Relaxed crystal structures

Ta8Os (I4/mmm), relaxed in r2SCAN+rVV10:
{"group": "I4/mmm", "cell": {"a": 9.827, "c": 3.229}, "sites": [["Ta", "8h", 0.3368, 0.3368, 0], ["Ta", "8i", 0.3339, 0, 0], ["Os", "2a", 0, 0, 0]]}

Ta8Os (R-3), relaxed in r2SCAN+rVV10:
{"group": "R-3", "cell": {"a": 7.997, "c": 8.44}, "sites": [["Os", "3a", 0, 0, 0], ["Ta", "6c", 0, 0, 0.3296], ["Ta", "18f", 0.3259, 0.3292, 0.1091]]}

Ta2Cr (I4/mmm), relaxed in r2SCAN+rVV10:
{"group": "I4/mmm", "cell": {"a": 3.119, "c": 9.7}, "sites": [["Ta", "4e", 0, 0, 0.3451], ["Cr", "2a", 0, 0, 0]]}

Ta8Ru (I4/mmm), relaxed in r2SCAN+rVV10:
{"group": "I4/mmm", "cell": {"a": 9.81, "c": 3.233}, "sites": [["Ta", "8h", 0.3369, 0.3369, 0], ["Ta", "8i", 0.3335, 0, 0], ["Ru", "2a", 0, 0, 0]]}

Ta4Nb4Ru (I4/mmm), relaxed in r2SCAN+rVV10:
{"group": "I4/mmm", "cell": {"a": 9.784, "c": 3.24}, "sites": [["Ta", "8h", 0.3378, 0.3378, 0], ["Nb", "8i", 0.3322, 0, 0], ["Ru", "2a", 0, 0, 0]]}

Ta4Nb4Ru (R3), relaxed in r2SCAN+rVV10:
{"group": "R3", "cell": {"a": 7.989, "c": 8.443}, "sites": [["Ru", "3a", 0, 0, 0], ["Ta", "3a", 0, 0, 0.3318], ["Nb", "3a", 0, 0, 0.6723], ["Nb", "9b", 0.3272, 0.3288, 0.1068], ["Ta", "9b", 0.6726, 0.6694, 0.8871]]}

Ta8Ru (R-3), relaxed in r2SCAN+rVV10:
{"group": "R-3", "cell": {"a": 7.994, "c": 8.436}, "sites": [["Ru", "3a", 0, 0, 0], ["Ta", "6c", 0, 0, 0.3299], ["Ta", "18f", 0.3255, 0.3294, 0.1082]]}
